Relaxed structures: C2/c YNbO4(22-1) on I4/mmm Cs2HgO2(101)

2 cells of YNbO4(22-1) on 3 of Cs2HgO2(101), with [114] along [1-3-1]; the film is strained by +1.5% and −0.8% in the plane and +0.2% along its normal. The learned potential PET-MAD placed the film on the substrate, for up to three pairs of terminations. DFT then relaxed up to 6 Å on each side of the interface, with the rest of the substrate held and the rest of the film rigid, and the same atoms of each slab alone.

The interface (30 Cs, 15 Hg, 28 Nb, 142 O and 28 Y atoms), relaxed in r2SCAN+rVV10:
243
Lattice="-6.5365 -7.6083 0 6.5365 -7.6083 0 0 0 56" pbc="T T F"
Cs 0.001 -14.709 6.934
Cs -2.178 -7.101 6.934
Cs 2.18 -7.101 6.934
O 0.005 -12.147 7.972
O -2.174 -4.539 7.972
O 2.184 -4.539 7.972
Hg -0.001 -10.217 8.241
Hg -2.18 -2.608 8.241
Hg 2.178 -2.608 8.241
O -4.364 -8.262 8.586
O -0.006 -8.262 8.586
O 4.351 -8.262 8.586
Cs -4.362 -5.48 9.754
Cs -0.004 -5.48 9.754
Cs 4.354 -5.48 9.754
Cs -2.181 -8.531 11.047
Cs 2.177 -8.531 11.047
Cs -0.002 -0.923 11.047
O 0 -13.373 11.942
O -2.179 -5.765 11.942
O 2.179 -5.765 11.942
Hg 0 -11.473 12.51
Hg -2.179 -3.864 12.51
Hg 2.179 -3.864 12.51
O -4.358 -9.572 13.078
O 0 -9.572 13.078
O 4.358 -9.572 13.078
Cs -4.358 -6.785 13.912
Cs 0 -6.785 13.912
Cs 4.358 -6.785 13.912
Cs -2.179 -9.8 15.284
Cs 2.179 -9.8 15.284
Cs 0 -2.192 15.284
O 0 -14.621 16.117
O -2.179 -7.013 16.117
O 2.179 -7.013 16.117
Hg 0 -12.721 16.686
Hg -2.179 -5.112 16.686
Hg 2.179 -5.112 16.686
O 0 -10.82 17.253
O -2.179 -3.212 17.253
O 2.179 -3.212 17.253
Cs -4.358 -8.033 18.087
Cs 0 -8.033 18.087
Cs 4.358 -8.033 18.087
Cs -2.179 -11.048 19.459
Cs 2.179 -11.048 19.459
Cs 0 -3.44 19.459
O -2.179 -8.261 20.293
O 2.179 -8.261 20.293
O 0 -0.652 20.293
Hg 0 -13.969 20.861
Hg -2.179 -6.36 20.861
Hg 2.179 -6.36 20.861
O -2.172 -4.475 21.427
O 2.193 -4.473 21.394
O -0.01 -12.094 21.457
Cs -4.347 -9.309 22.238
Cs 4.297 -9.247 22.242
Cs 0.047 -9.19 22.349
Cs -2.226 -12.407 23.622
Cs -4.312 -5.081 23.598
Cs 0.023 -4.843 23.554
O -0.12 -1.989 24.297
O -2.214 -9.589 24.464
O 1.611 -8.139 24.684
Hg 6.429 -7.69 24.881
Hg -2.093 -7.671 24.989
O -0.069 -13.402 25.337
O -2.034 -5.736 25.335
Cs 0.196 -10.654 25.895
Cs -2.277 -2.855 26.074
Cs 2.007 -2.708 26.146
Hg 1.334 -7.163 26.362
O -0.284 -1.26 27.662
O -0.375 -8.764 27.764
O 1.141 -6.173 28.135
O 1.19 -11.177 28.707
O 3.448 -9.175 28.681
O -2.947 -9.012 28.833
O 3.834 -4.709 28.943
O 1.281 -3.286 28.9
O -2.7 -4.771 28.963
Nb 2.861 -10.786 29.42
Nb -0.5 -1.194 29.414
Nb -3.545 -10.683 29.502
Nb -0.576 -8.775 29.501
Y 2.787 -6.927 29.45
Y -0.292 -4.954 29.459
Y -0.511 -12.522 29.571
Y -3.554 -6.905 29.609
O 5.154 -7.085 29.712
O -1.333 -7.032 29.929
O -5.358 -8.251 30.12
O -1.125 -2.886 30.13
O -1.176 -10.514 30.194
O 1.161 -8.447 30.171
O 1.533 -12.98 30.654
O 1.59 -5.332 30.721
O 2.821 -10.463 31.262
O -3.686 -10.386 31.329
O -0.994 -12.847 31.721
O 3.222 -7.3 31.692
O -0.907 -5.202 31.747
O -3.284 -7.253 31.751
O -0.783 -8.655 32.106
O -0.778 -1.025 32.072
Nb 4.924 -6.962 32.34
Nb -1.525 -6.93 32.347
Y 1.559 -8.871 32.406
Y -4.99 -8.829 32.413
Y -1.741 -3.127 32.429
Nb 1.437 -12.669 32.515
Y -1.758 -10.736 32.499
Nb 1.404 -5.048 32.553
O 0.592 -10.992 32.855
O 0.604 -3.342 32.875
O -5.74 -6.752 33.113
O 0.771 -6.777 33.108
O -3.385 -4.768 33.131
O 3.139 -4.778 33.148
O -3.076 -9.214 33.689
O 3.474 -9.216 33.679
O -1.721 -6.665 34.161
O 4.816 -6.665 34.161
O -1.373 -11.174 34.704
O 0.972 -9.121 34.718
O -1.373 -3.566 34.704
O 0.972 -1.513 34.718
O 1.153 -12.551 34.979
O 1.153 -4.943 34.979
Nb 0.355 -10.84 35.296
Nb 0.355 -3.232 35.296
Y 0.173 -14.657 35.422
Y 0.173 -7.049 35.422
Y -3.033 -5.151 35.384
Y 3.504 -5.151 35.384
Nb -3.212 -8.967 35.513
Nb 3.325 -8.967 35.513
O -4.012 -7.26 35.824
O 2.525 -7.259 35.824
O -3.837 -10.687 36.084
O 2.699 -10.687 36.084
O -1.483 -8.635 36.1
O 5.054 -8.635 36.1
O -1.14 -13.143 36.647
O -1.14 -5.534 36.647
O 0.195 -10.571 37.124
O 0.195 -2.963 37.124
O -5.994 -7.473 37.667
O 0.543 -7.473 37.667
O -3.649 -5.419 37.681
O 2.888 -5.419 37.681
O -3.468 -8.849 37.942
O 3.069 -8.849 37.942
Y -1.117 -9.057 38.347
Nb -4.266 -7.138 38.26
Nb 2.271 -7.138 38.26
Y -1.117 -1.449 38.347
Y 2.089 -10.956 38.385
Y 2.089 -3.347 38.385
Nb -1.296 -12.874 38.476
Nb -1.296 -5.265 38.476
O -2.096 -11.166 38.788
O -2.096 -3.558 38.788
O -1.921 -6.985 39.047
O 4.615 -6.985 39.047
O 0.433 -12.541 39.063
O 0.433 -4.933 39.063
O 0.776 -9.441 39.611
O 0.776 -1.833 39.611
O -4.425 -6.869 40.087
O 2.111 -6.869 40.087
O 2.459 -11.379 40.631
O -1.732 -9.326 40.644
O 4.804 -9.326 40.644
O 2.459 -3.771 40.631
O -1.552 -12.756 40.906
O -1.552 -5.148 40.906
Nb -2.35 -11.045 41.223
Nb -2.35 -3.437 41.223
Y 0.799 -12.964 41.31
Y -2.531 -7.254 41.348
Y 4.005 -7.254 41.348
Y 0.799 -5.356 41.31
Nb 0.621 -9.172 41.44
Nb 0.621 -1.564 41.44
O -0.18 -7.464 41.751
O 6.357 -7.464 41.751
O -0.005 -10.892 42.01
O -4.187 -8.84 42.027
O 2.349 -8.84 42.027
O -0.005 -3.284 42.01
O -3.845 -5.739 42.574
O 2.692 -5.739 42.574
O -2.509 -10.776 43.05
O -2.509 -3.168 43.05
O 0.19 -13.245 43.628
O -2.156 -7.641 43.603
O 4.381 -7.641 43.603
O 0.19 -5.637 43.628
O 0.359 -9.046 43.877
O 0.359 -1.438 43.877
Nb -0.441 -7.346 44.222
Nb 6.096 -7.346 44.222
Y -0.592 -11.147 44.332
Y -3.806 -9.294 44.266
Y 2.731 -9.294 44.266
Y -0.592 -3.539 44.332
Nb -4.046 -5.463 44.382
Nb 2.491 -5.463 44.382
O 1.732 -11.366 44.609
O 1.732 -3.758 44.609
O -4.625 -7.226 44.959
O 1.911 -7.225 44.959
O -2.308 -5.101 44.983
O 4.229 -5.101 44.983
O -1.866 -9.569 45.505
O 4.671 -9.569 45.505
O -0.553 -6.979 46.07
O 5.983 -6.979 46.07
O -0.229 -11.695 46.564
O -4.426 -9.535 46.57
O 2.11 -9.535 46.57
O -0.229 -4.087 46.564
O -4.261 -5.415 46.845
O 2.276 -5.415 46.845
Y -5.121 -7.585 47.135
Y 1.415 -7.585 47.135
Y -2.014 -5.442 47.112
Y 4.523 -5.442 47.112
Nb 1.489 -11.281 47.309
Nb -1.994 -9.309 47.35
Nb 4.543 -9.309 47.35
Nb 1.489 -3.673 47.309
O -2.869 -7.627 47.757
O 3.668 -7.627 47.757
O -2.655 -11.001 47.921
O -0.299 -8.946 47.948
O -2.655 -3.392 47.921
O -0.299 -1.338 47.948
O 1.176 -11.409 48.996
O 1.176 -3.8 48.996

The strained slab of C2/c YNbO4(22-1) alone (28 Nb, 112 O and 28 Y atoms), relaxed in r2SCAN+rVV10:
168
Lattice="-6.5365 -7.6083 0 6.5365 -7.6083 0 0 0 34.56" pbc="T T F"
O -0.306 -8.603 6.659
O -0.306 -0.995 6.659
O 1.183 -11.018 7.715
O 1.183 -3.409 7.715
O -2.977 -8.987 7.766
O 3.559 -8.987 7.766
O -2.782 -4.739 7.907
O 3.755 -4.739 7.907
Nb -3.66 -10.675 8.315
Nb 2.877 -10.675 8.315
Nb -0.606 -8.716 8.348
Nb -0.606 -1.108 8.348
Y -0.529 -12.399 8.508
Y -3.632 -6.93 8.531
Y 2.904 -6.93 8.531
Y -0.529 -4.791 8.508
O -1.379 -6.962 8.814
O 5.158 -6.962 8.815
O -1.217 -10.458 9.098
O -5.418 -8.288 9.078
O 1.119 -8.287 9.078
O -1.217 -2.85 9.098
O 1.45 -12.992 9.577
O 1.45 -5.384 9.577
O -3.791 -10.426 10.161
O 2.745 -10.426 10.161
O -1.011 -12.755 10.688
O -3.337 -7.261 10.665
O 3.199 -7.261 10.665
O -1.011 -5.147 10.688
O -0.842 -8.62 11.042
O -0.843 -1.012 11.042
Y -5.058 -8.835 11.312
Y 1.478 -8.835 11.312
Nb -1.594 -6.908 11.264
Nb 4.943 -6.908 11.264
Nb 1.343 -12.633 11.425
Y -1.839 -10.69 11.383
Nb 1.343 -5.025 11.425
Y -1.839 -3.082 11.383
O 0.536 -10.94 11.777
O 0.536 -3.331 11.777
O 0.701 -14.343 12.014
O 0.701 -6.735 12.014
O -3.474 -4.748 12.044
O 3.063 -4.748 12.044
O -3.158 -9.204 12.601
O 3.379 -9.204 12.601
O -1.795 -6.637 13.075
O 4.741 -6.637 13.075
O -1.448 -11.147 13.619
O 0.898 -9.093 13.633
O -1.448 -3.539 13.619
O 0.898 -1.485 13.633
O 1.078 -12.524 13.894
O 1.078 -4.915 13.894
Nb 0.28 -10.813 14.211
Nb 0.28 -3.204 14.211
Y 0.099 -14.63 14.336
Y 0.099 -7.022 14.336
Y -3.107 -5.123 14.298
Y 3.43 -5.123 14.298
Nb -3.286 -8.94 14.428
Nb 3.251 -8.94 14.428
O -4.086 -7.232 14.739
O 2.45 -7.232 14.739
O -3.912 -10.66 14.998
O 2.625 -10.66 14.998
O -1.557 -8.607 15.015
O 4.979 -8.607 15.015
O -1.215 -13.115 15.562
O -1.215 -5.507 15.562
O 0.121 -10.544 16.039
O 0.121 -2.935 16.039
O -6.068 -7.445 16.582
O 0.468 -7.445 16.582
O -3.723 -5.392 16.596
O 2.814 -5.392 16.596
O -3.542 -8.822 16.857
O 2.994 -8.822 16.857
Nb -4.34 -7.111 17.174
Nb 2.196 -7.111 17.174
Y 2.015 -10.928 17.299
Y -1.191 -9.03 17.261
Y 2.015 -3.32 17.299
Y -1.191 -1.422 17.261
Nb -1.37 -12.846 17.391
Nb -1.37 -5.238 17.391
O -2.17 -11.139 17.702
O -2.17 -3.53 17.702
O 0.359 -12.514 17.978
O -1.996 -6.958 17.961
O 4.541 -6.958 17.961
O 0.359 -4.906 17.978
O 0.701 -9.413 18.525
O 0.701 -1.805 18.525
O -4.5 -6.842 19.002
O 2.037 -6.842 19.002
O 2.384 -11.352 19.545
O 2.384 -3.743 19.545
O -1.807 -9.298 19.559
O 4.73 -9.298 19.559
O -1.626 -12.728 19.82
O -1.626 -5.12 19.82
Nb -2.424 -11.018 20.137
Nb -2.424 -3.409 20.137
Y 0.725 -12.936 20.225
Y 0.725 -5.328 20.225
Y -2.606 -7.226 20.263
Y 3.931 -7.226 20.263
Nb 0.546 -9.144 20.354
Nb 0.546 -1.536 20.354
O -0.254 -7.437 20.666
O 6.282 -7.437 20.666
O -0.08 -10.864 20.925
O -4.262 -8.812 20.941
O 2.275 -8.812 20.941
O -0.08 -3.256 20.925
O -3.919 -5.712 21.489
O 2.617 -5.712 21.489
O -2.584 -10.748 21.965
O -2.584 -3.14 21.965
O 0.115 -13.218 22.543
O -2.23 -7.613 22.518
O 4.306 -7.613 22.518
O 0.115 -5.61 22.543
O 0.284 -9.019 22.792
O 0.284 -1.411 22.792
Nb -0.515 -7.318 23.137
Nb 6.021 -7.318 23.137
Y -0.666 -11.12 23.246
Y -3.88 -9.267 23.181
Y 2.657 -9.267 23.181
Y -0.666 -3.511 23.246
Nb -4.12 -5.436 23.297
Nb 2.416 -5.435 23.297
O 1.658 -11.339 23.524
O 1.658 -3.73 23.524
O -4.7 -7.198 23.873
O 1.837 -7.198 23.873
O -2.382 -5.074 23.898
O 4.155 -5.074 23.898
O -1.94 -9.541 24.42
O 4.597 -9.541 24.42
O -0.628 -6.952 24.985
O 5.909 -6.952 24.985
O -0.303 -11.667 25.479
O -4.501 -9.507 25.485
O 2.036 -9.507 25.485
O -0.303 -4.059 25.479
O -4.335 -5.387 25.759
O 2.202 -5.387 25.759
Y -5.196 -7.558 26.049
Y 1.341 -7.558 26.049
Y -2.088 -5.415 26.027
Y 4.448 -5.415 26.027
Nb 1.414 -11.254 26.224
Nb 1.414 -3.646 26.224
Nb -2.068 -9.282 26.264
Nb 4.468 -9.282 26.264
O -2.943 -7.599 26.672
O 3.594 -7.599 26.672
O -2.729 -10.973 26.836
O -2.729 -3.365 26.836
O -0.373 -8.919 26.863
O -0.373 -1.31 26.863
O 1.101 -11.381 27.911
O 1.101 -3.773 27.911
